Relaxed point defects in MgZnO2 (Pna21)

Each is one defect in a periodic cell, named by the atoms that it adds and removes. Nearby atoms may have rearranged, and its site needn't be the most stable one. Unless it was free, the lattice is the bulk crystal's, which may come from another functional.

One O vacancy (Mg40O79Zn40, charge +2), relaxed in r2SCAN:
159
Lattice="0 12.989 0 5.644 6.4945 -10.3076 -11.2879 6.4945 -5.1538" pbc="T T T"
O -2.333 12.154 -13.465
O -2.35 15.458 -13.489
O -5.161 17.082 -13.474
O -2.353 18.657 -13.465
O -5.148 20.294 -13.505
O -2.347 21.94 -13.479
O -5.149 23.549 -13.485
Mg -3.293 10.544 -12.865
Mg -0.432 12.138 -12.877
Zn -0.406 15.44 -12.87
Mg -3.294 17.064 -12.859
Mg -6.114 18.729 -12.896
Mg -0.49 18.673 -12.87
Zn -3.265 20.3 -12.873
Zn -6.096 21.88 -12.89
Zn -0.463 21.911 -12.863
Mg -6.316 11.858 -12.763
Zn -2.833 13.809 -12.715
Zn -6.318 15.787 -12.747
O -0.473 8.92 -10.875
O 2.347 10.544 -10.887
O -3.284 10.553 -10.898
O -6.098 12.213 -10.906
O -0.479 12.199 -10.91
O -3.287 13.82 -10.867
O 2.344 13.813 -10.879
O -6.101 15.397 -10.899
O -0.488 15.394 -10.889
O -3.283 17.024 -10.897
O 2.34 17.02 -10.889
O -6.093 18.678 -10.926
O -0.472 18.678 -10.898
O -3.297 20.312 -10.89
O 2.349 20.31 -10.882
O -6.098 21.926 -10.905
Mg -2.34 8.928 -10.298
Mg 3.298 8.928 -10.319
Zn -5.153 10.548 -10.263
Zn 0.452 10.555 -10.288
Zn -8.022 12.194 -10.268
Zn 3.28 12.184 -10.294
Mg -5.149 13.8 -10.263
Mg 0.482 13.796 -10.279
Mg -7.988 15.412 -10.269
Mg 3.302 15.415 -10.293
Zn 0.446 17.038 -10.292
Zn -5.144 17.074 -10.266
Zn -7.984 18.654 -10.323
Zn -2.359 18.684 -10.294
Zn 3.269 18.667 -10.333
Mg -5.158 20.301 -10.298
Mg 0.476 20.292 -10.306
Mg -7.965 21.946 -10.322
Zn -2.332 12.143 -10.235
Mg -2.326 15.449 -10.236
O 3.251 5.663 -8.33
O 0.454 7.293 -8.333
O -2.372 8.949 -8.33
O 3.268 8.94 -8.337
O -7.973 8.977 -8.349
O -5.167 10.581 -8.299
O 0.432 10.586 -8.296
O -7.977 12.172 -8.304
O -2.341 12.169 -8.269
O 3.3 12.162 -8.291
O -5.165 13.784 -8.316
O 0.473 13.785 -8.302
O -7.977 15.43 -8.318
O -2.348 15.434 -8.281
O 3.295 15.445 -8.307
O -5.161 17.046 -8.304
O 0.42 17.049 -8.302
O -7.963 18.624 -8.328
O -2.372 18.661 -8.311
O -5.187 20.279 -8.329
Zn -8.774 20.294 -7.784
Zn -3.293 7.312 -7.716
Zn 2.314 7.297 -7.71
Zn -6.083 8.936 -7.71
Zn -0.488 8.929 -7.731
Mg -8.933 10.57 -7.722
Mg -3.302 10.554 -7.703
Mg 2.287 10.576 -7.742
Mg -6.119 12.185 -7.699
Mg -0.482 12.198 -7.652
Zn -8.926 13.803 -7.714
Zn -3.286 13.801 -7.685
Zn 2.351 13.8 -7.685
Zn -6.096 15.415 -7.698
Zn -0.464 15.403 -7.665
Mg -8.932 17.03 -7.721
Mg 2.272 17.028 -7.748
Mg -3.298 17.051 -7.701
Mg -6.101 18.656 -7.714
Mg -0.51 18.678 -7.729
Mg -10.788 7.314 -5.917
O 2.374 4.068 -5.779
O -0.466 5.702 -5.758
O -8.884 7.322 -5.754
O -8.932 10.538 -5.752
O 2.382 10.52 -5.775
O -3.287 7.318 -5.729
O 2.356 7.325 -5.736
O -6.105 8.914 -5.727
O -0.469 8.913 -5.741
O -3.284 10.531 -5.738
O -6.109 12.191 -5.735
O -0.444 12.209 -5.663
O -8.93 13.818 -5.732
O -3.291 13.811 -5.706
O 2.356 13.818 -5.678
O -6.108 15.405 -5.721
O -0.448 15.396 -5.66
O -8.926 17.037 -5.748
O -3.28 17.036 -5.739
O -6.099 18.681 -5.744
Zn 0.478 4.084 -5.167
Mg -7.969 8.943 -5.155
Zn 0.486 10.528 -5.165
Zn -10.813 10.572 -5.174
Mg -10.797 13.807 -5.166
Zn -10.813 17.038 -5.173
Zn -7.984 18.66 -5.164
Zn -2.355 5.684 -5.136
Mg -5.15 7.303 -5.144
Mg 0.481 7.307 -5.149
Mg -2.333 8.923 -5.139
Zn -5.175 10.557 -5.143
Zn -7.998 12.183 -5.146
Zn -2.37 12.167 -5.137
Mg -5.16 13.797 -5.127
Mg -7.974 15.423 -5.142
Mg -2.343 15.425 -5.143
Zn -5.168 17.036 -5.143
Mg 0.507 13.805 -5.023
O -5.161 4.047 -3.157
O 0.494 4.103 -3.168
O -5.187 7.284 -3.169
O 0.481 7.29 -3.178
O -2.356 8.942 -3.165
O 0.499 10.527 -3.172
O -5.178 10.576 -3.154
O -5.184 13.782 -3.16
O -2.377 15.435 -3.169
O -2.349 5.665 -3.145
O -2.382 12.15 -3.149
O 0.481 13.778 -2.955
Zn -0.519 2.545 -2.631
Mg -3.309 4.063 -2.557
Mg -0.482 5.702 -2.57
Zn -3.284 7.303 -2.563
Zn -0.468 8.908 -2.574
Mg -3.321 10.539 -2.558
Mg -0.529 12.071 -2.631
Zn -3.306 13.791 -2.564
O -0.482 2.453 -0.592
O -0.472 5.703 -0.593
O -0.477 8.917 -0.581
O -0.482 12.165 -0.626

One O vacancy (Mg40O79Zn40), relaxed in r2SCAN:
159
Lattice="0 12.989 0 5.644 6.4945 -10.3076 -11.2879 6.4945 -5.1538" pbc="T T T"
O -2.43 12.231 -13.452
O -2.388 15.413 -13.47
O -5.18 17.017 -13.461
O -2.356 18.656 -13.461
O -5.177 20.266 -13.48
O -2.364 21.948 -13.476
O -5.179 23.564 -13.466
Mg -3.311 10.574 -12.872
Mg -0.539 12.205 -12.876
Zn -3.557 13.846 -12.927
Zn -5.921 15.211 -12.932
Zn -0.501 15.41 -12.876
Mg -3.312 17.04 -12.877
Mg -6.12 18.638 -12.879
Mg -0.488 18.671 -12.874
Zn -3.287 20.298 -12.871
Zn -6.107 21.904 -12.879
Zn -0.47 21.927 -12.873
Mg -6.137 12.154 -12.848
O -0.466 8.914 -10.882
O -3.287 10.539 -10.9
O 2.362 10.532 -10.896
O -6.105 12.188 -10.895
O -0.471 12.189 -10.902
O -3.306 13.813 -10.912
O 2.353 13.815 -10.89
O -6.095 15.394 -10.914
O -0.47 15.406 -10.884
O -3.284 17.037 -10.903
O 2.36 17.036 -10.901
O -6.104 18.681 -10.907
O -0.462 18.688 -10.9
O -3.288 20.312 -10.881
O 2.363 20.317 -10.885
O -6.109 21.901 -10.89
Mg -2.333 8.933 -10.297
Mg 3.327 8.932 -10.288
Zn -5.173 10.543 -10.292
Zn 0.467 10.554 -10.299
Zn -8.003 12.172 -10.297
Zn -2.367 12.195 -10.308
Zn 3.288 12.179 -10.301
Mg -5.154 13.8 -10.28
Mg 0.486 13.796 -10.302
Mg -7.956 15.416 -10.319
Mg -2.344 15.414 -10.318
Mg 3.308 15.422 -10.302
Zn -5.181 17.034 -10.313
Zn 0.462 17.042 -10.301
Zn -7.994 18.662 -10.312
Zn -2.356 18.67 -10.296
Zn 3.284 18.676 -10.302
Mg -5.156 20.288 -10.299
Mg 0.493 20.296 -10.302
Mg -7.977 21.915 -10.306
O 3.31 5.664 -8.309
O 0.492 7.29 -8.327
O -7.995 8.946 -8.335
O -2.343 8.946 -8.323
O 3.393 8.912 -8.313
O -5.169 10.564 -8.303
O 0.506 10.554 -8.306
O -7.992 12.159 -8.307
O -2.34 12.161 -8.311
O 3.302 12.154 -8.311
O -5.172 13.781 -8.311
O 0.473 13.78 -8.328
O -7.991 15.434 -8.338
O -2.354 15.437 -8.337
O 3.292 15.432 -8.329
O -5.174 17.059 -8.315
O 0.475 17.061 -8.309
O -7.993 18.653 -8.318
O -2.346 18.661 -8.305
O -5.174 20.28 -8.325
Zn -3.283 7.31 -7.72
Zn 2.386 7.317 -7.722
Zn -6.108 8.927 -7.716
Zn -0.449 8.926 -7.725
Mg 2.388 10.519 -7.73
Mg -8.949 10.55 -7.724
Mg -3.299 10.555 -7.72
Mg -6.126 12.172 -7.715
Mg -0.467 12.163 -7.727
Zn -8.928 13.8 -7.724
Zn -3.276 13.799 -7.719
Zn 2.362 13.787 -7.724
Zn -6.105 15.424 -7.717
Zn -0.463 15.419 -7.734
Mg -8.944 17.042 -7.733
Mg -3.305 17.048 -7.733
Mg 2.341 17.042 -7.729
Mg -6.127 18.669 -7.725
Mg -0.477 18.675 -7.726
Zn -8.923 20.292 -7.745
O 2.362 4.041 -5.758
O -0.465 5.7 -5.752
O -8.925 7.329 -5.753
O -8.928 10.538 -5.752
O 2.367 10.527 -5.756
O -0.463 12.187 -5.751
O -8.928 17.037 -5.756
O -3.295 17.035 -5.756
O -3.292 7.32 -5.729
O 2.359 7.315 -5.733
O -6.114 8.916 -5.727
O -0.465 8.915 -5.732
O -3.288 10.538 -5.745
O -6.108 12.191 -5.743
O -8.933 13.818 -5.732
O -3.288 13.812 -5.727
O 2.355 13.81 -5.732
O -6.113 15.413 -5.726
O -0.47 15.41 -5.736
O -6.12 18.689 -5.748
Zn 0.47 4.062 -5.158
Mg -10.784 7.337 -5.224
Zn 0.477 10.553 -5.153
Mg 0.486 13.798 -5.15
Mg -2.339 15.429 -5.153
Zn -10.814 17.043 -5.155
Zn -2.358 5.678 -5.146
Mg -5.161 7.306 -5.144
Mg 0.492 7.306 -5.148
Mg -7.978 8.932 -5.132
Mg -2.333 8.928 -5.146
Zn -10.817 10.56 -5.138
Zn -5.18 10.552 -5.137
Zn -8.001 12.177 -5.146
Zn -2.353 12.174 -5.141
Mg -10.8 13.797 -5.146
Mg -5.157 13.802 -5.143
Mg -7.98 15.427 -5.142
Zn -5.183 17.056 -5.139
Zn -8.006 18.678 -5.135
O 0.474 4.077 -3.166
O -2.357 5.667 -3.155
O -5.188 7.291 -3.173
O 0.469 7.288 -3.174
O -2.356 8.945 -3.172
O 0.471 10.566 -3.154
O -5.181 13.791 -3.169
O 0.462 13.785 -3.171
O -2.368 15.451 -3.181
O -5.202 4.097 -3.148
O -5.187 10.558 -3.146
O -2.353 12.162 -3.146
Zn -0.475 2.447 -2.595
Mg -3.326 4.067 -2.564
Mg -0.488 5.68 -2.573
Zn -3.299 7.307 -2.576
Zn -0.465 8.923 -2.573
Mg -3.316 10.55 -2.568
Mg -0.485 12.173 -2.566
Zn -3.287 13.81 -2.572
O -0.463 2.432 -0.603
O -0.463 5.697 -0.6
O -0.466 8.916 -0.578
O -0.452 12.21 -0.574

One O vacancy (Mg40O79Zn40, charge +1, atomic moments summing to 0.4 μB), relaxed in r2SCAN:
159
Lattice="0 12.989 0 5.644 6.4945 -10.3076 -11.2879 6.4945 -5.1538" pbc="T T T"
O -2.387 12.19 -13.453
O -2.367 15.438 -13.471
O -5.173 17.043 -13.461
O -2.362 18.655 -13.455
O -5.173 20.278 -13.478
O -2.363 21.943 -13.469
O -5.171 23.567 -13.468
Mg -3.308 10.555 -12.86
Mg -0.495 12.182 -12.861
Zn -0.458 15.421 -12.851
Mg -3.305 17.053 -12.857
Mg -6.125 18.675 -12.876
Mg -0.496 18.668 -12.865
Zn -3.284 20.299 -12.866
Zn -6.105 21.905 -12.875
Zn -0.474 21.924 -12.86
Mg -6.181 12.087 -12.831
Zn -3.232 13.825 -12.829
Zn -6.106 15.453 -12.845
O -0.473 8.918 -10.87
O -3.285 10.549 -10.891
O 2.347 10.539 -10.879
O -6.103 12.198 -10.9
O -0.471 12.193 -10.892
O -3.293 13.813 -10.873
O 2.343 13.812 -10.868
O -6.101 15.394 -10.888
O -0.478 15.4 -10.867
O -3.284 17.026 -10.889
O 2.345 17.024 -10.882
O -6.101 18.679 -10.906
O -0.47 18.682 -10.891
O -3.292 20.312 -10.878
O 2.352 20.31 -10.874
O -6.102 21.911 -10.888
Mg -2.34 8.931 -10.287
Mg 3.3 8.93 -10.293
Zn -5.166 10.547 -10.274
Zn 0.455 10.555 -10.276
Zn -8.01 12.183 -10.276
Zn -2.343 12.168 -10.262
Zn 3.279 12.18 -10.281
Mg -5.152 13.794 -10.263
Mg 0.48 13.795 -10.269
Mg -7.978 15.415 -10.288
Mg -2.332 15.429 -10.261
Mg 3.302 15.416 -10.284
Zn 0.452 17.041 -10.281
Zn -5.168 17.051 -10.286
Zn -7.99 18.658 -10.312
Zn -2.361 18.676 -10.288
Zn 3.268 18.667 -10.302
Mg -5.157 20.293 -10.292
Mg 0.479 20.294 -10.295
Mg -7.969 21.933 -10.307
O 3.295 5.67 -8.31
O 0.472 7.289 -8.321
O -2.356 8.944 -8.318
O 3.328 8.923 -8.317
O -7.98 8.964 -8.335
O -5.166 10.572 -8.295
O 0.475 10.569 -8.281
O -7.987 12.165 -8.297
O -2.337 12.164 -8.278
O 3.293 12.163 -8.286
O -5.168 13.78 -8.303
O 0.472 13.781 -8.295
O -7.986 15.431 -8.321
O -2.345 15.436 -8.292
O 3.289 15.434 -8.304
O -5.166 17.05 -8.304
O 0.459 17.053 -8.287
O -7.975 18.633 -8.316
O -2.357 18.66 -8.301
O -5.179 20.277 -8.32
Zn -8.817 20.293 -7.764
Zn -3.287 7.31 -7.707
Zn 2.346 7.301 -7.71
Zn -6.089 8.931 -7.706
Zn -0.469 8.925 -7.717
Mg 2.346 10.544 -7.721
Mg -8.945 10.56 -7.719
Mg -3.298 10.552 -7.706
Mg -6.124 12.174 -7.699
Mg -0.473 12.179 -7.667
Zn -8.93 13.801 -7.714
Zn -3.277 13.799 -7.693
Zn 2.352 13.797 -7.681
Zn -6.101 15.42 -7.702
Zn -0.456 15.41 -7.673
Mg -8.942 17.034 -7.722
Mg 2.325 17.043 -7.724
Mg -3.301 17.05 -7.708
Mg -6.109 18.66 -7.713
Mg -0.492 18.673 -7.718
O 2.365 4.054 -5.753
O -8.888 7.325 -5.751
O 2.37 10.526 -5.752
O -0.472 5.698 -5.745
Mg -10.796 7.319 -5.724
O -3.295 7.318 -5.718
O 2.354 7.319 -5.726
O -6.112 8.916 -5.72
O -0.472 8.909 -5.727
O -8.932 10.536 -5.746
O -3.29 10.534 -5.736
O -6.111 12.19 -5.731
O -0.451 12.206 -5.677
O -8.933 13.816 -5.726
O -3.295 13.809 -5.709
O 2.343 13.816 -5.676
O -6.115 15.409 -5.716
O -0.458 15.393 -5.668
O -8.93 17.036 -5.748
O -3.294 17.033 -5.739
O -6.112 18.684 -5.74
Zn 0.472 4.074 -5.156
Zn 0.479 10.533 -5.156
Zn -10.816 17.031 -5.156
Zn -2.362 5.68 -5.133
Mg -5.16 7.304 -5.135
Mg 0.483 7.302 -5.14
Mg -7.973 8.941 -5.135
Mg -2.339 8.925 -5.133
Zn -10.815 10.573 -5.15
Zn -5.178 10.553 -5.132
Zn -8.001 12.18 -5.139
Zn -2.368 12.168 -5.135
Mg -10.798 13.802 -5.142
Mg -5.163 13.8 -5.127
Mg -7.981 15.424 -5.133
Mg -2.349 15.425 -5.141
Zn -5.181 17.046 -5.131
Zn -7.994 18.661 -5.144
Mg 0.493 13.802 -5.03
O 0.478 4.092 -3.159
O -5.19 7.29 -3.162
O 0.471 7.284 -3.168
O -2.363 8.938 -3.159
O 0.483 10.534 -3.161
O -5.196 13.787 -3.153
O -2.392 15.442 -3.168
O -5.194 4.082 -3.141
O -2.36 5.665 -3.14
O -5.192 10.56 -3.141
O -2.387 12.149 -3.144
O 0.469 13.779 -2.976
Zn -0.526 2.517 -2.615
Mg -0.494 5.692 -2.558
Zn -0.474 8.907 -2.564
Mg -0.529 12.092 -2.609
Zn -3.312 13.793 -2.558
Mg -3.331 4.069 -2.548
Zn -3.3 7.301 -2.55
Mg -3.33 10.535 -2.55
O -0.491 2.463 -0.601
O -0.472 5.703 -0.582
O -0.475 8.911 -0.57
O -0.484 12.162 -0.616
